Relaxed structures: Pm-3m RbAu(110) on I-42d CuGaSe2(110)

2 cells of RbAu(110) on 1 of CuGaSe2(110), with [1-1-1] along [1-11]; the film is strained by −2.2% and −3.5% in the plane and +1.5% along its normal. The learned potential PET-MAD placed the film on the substrate, for up to three pairs of terminations. DFT then relaxed up to 6 Å on each side of the interface, with the rest of the substrate held and the rest of the film rigid, and the same atoms of each slab alone.

The interface (16 Au, 12 Cu, 12 Ga, 16 Rb and 24 Se atoms), relaxed in r2SCAN+rVV10:
80
Lattice="6.7912 0 0 -2.1829 6.4309 0 0 0 60.48" pbc="T T F"
Se 3.39 2.473 7.277
Se -1.146 5.7 7.619
Ga 3.076 0.388 8.197
Cu 5.298 3.41 8.223
Cu 2.5 3.028 9.419
Ga 6.724 0.004 9.616
Se 0.098 2.423 9.632
Se 2.306 5.522 9.627
Se 3.437 2.401 11.563
Ga -1.067 3.226 11.587
Se -1.071 5.647 11.607
Cu 1.205 6.423 11.572
Cu 0 0 13.566
Se 0.021 2.399 13.581
Ga 2.304 3.215 13.566
Se 2.343 5.639 13.55
Ga 3.396 0 15.543
Cu -1.091 3.215 15.543
Se -1.07 5.615 15.528
Se 3.435 2.424 15.559
Ga 0 0 17.521
Se 0.039 2.424 17.506
Cu 2.304 3.215 17.521
Se 2.326 5.615 17.537
Cu 3.396 0 19.499
Se 3.417 2.399 19.484
Ga -1.091 3.215 19.499
Se -1.052 5.639 19.515
Cu 0 0 21.477
Se 0.021 2.399 21.493
Ga 2.304 3.215 21.477
Se 2.343 5.639 21.462
Se -1.07 5.615 23.44
Ga 3.396 0 23.455
Se 3.435 2.424 23.47
Cu -1.091 3.215 23.455
Ga 0.008 0.031 25.411
Se 0.044 2.443 25.38
Cu 2.313 3.235 25.448
Se 2.339 5.633 25.485
Ga 5.62 3.208 27.329
Se 3.363 2.387 27.424
Se -0.966 5.643 27.362
Cu 1.454 6.413 27.622
Cu 6.204 0.145 28.592
Se -0.038 2.383 29.269
Ga 2.388 3.121 29.579
Se 2.279 5.555 29.734
Rb -0.851 5.191 30.888
Au 2.408 1.875 31.679
Rb 5.545 1.321 32.146
Au 2.318 0.443 33.888
Rb 2.403 3.755 34.491
Au -1.002 4.473 34.783
Rb 6.237 0.992 35.747
Au 0.958 6.094 36.325
Au -0.064 2.154 38.699
Rb 3.332 2.154 38.699
Rb -1.155 5.37 38.699
Au 2.24 5.37 38.699
Au 2.18 0.547 41.603
Rb 5.575 0.547 41.603
Rb 1.088 3.762 41.603
Au 4.484 3.762 41.603
Au -0.064 2.154 44.508
Rb 3.332 2.154 44.508
Rb -1.155 5.37 44.508
Au 2.24 5.37 44.508
Au 2.18 0.547 47.413
Rb 5.575 0.547 47.413
Rb 1.088 3.762 47.413
Au 4.484 3.762 47.413
Rb 3.331 2.15 50.236
Rb -1.156 5.365 50.236
Au -0.064 2.152 50.346
Au 2.241 5.367 50.346
Au 2.171 0.547 53.014
Au 4.475 3.762 53.014
Rb 5.571 0.545 53.24
Rb 1.084 3.76 53.24

The strained slab of Pm-3m RbAu(110) alone (16 Au and 16 Rb atoms), relaxed in r2SCAN+rVV10:
32
Lattice="6.7912 0 0 -2.1829 6.4309 0 0 0 33.6" pbc="T T F"
Rb 3.308 2.256 6.612
Rb -1.193 5.472 6.62
Au -0.087 2.268 6.849
Au 2.191 5.471 6.855
Au 2.171 0.643 9.504
Au 4.465 3.851 9.514
Rb 5.562 0.64 9.624
Rb 1.07 3.856 9.633
Au -0.086 2.256 12.446
Rb 3.309 2.256 12.446
Rb -1.178 5.471 12.446
Au 2.218 5.471 12.446
Au 2.157 0.648 15.351
Rb 5.553 0.648 15.351
Rb 1.066 3.864 15.351
Au 4.461 3.864 15.351
Au -0.086 2.256 18.256
Rb 3.309 2.256 18.256
Rb -1.178 5.471 18.256
Au 2.218 5.471 18.256
Au 2.157 0.648 21.16
Rb 5.553 0.648 21.16
Rb 1.066 3.864 21.16
Au 4.461 3.864 21.16
Rb 3.309 2.252 23.983
Rb -1.178 5.467 23.983
Au -0.086 2.253 24.093
Au 2.218 5.469 24.093
Au 2.149 0.649 26.762
Au 4.453 3.864 26.762
Rb 5.549 0.646 26.988
Rb 1.062 3.862 26.988
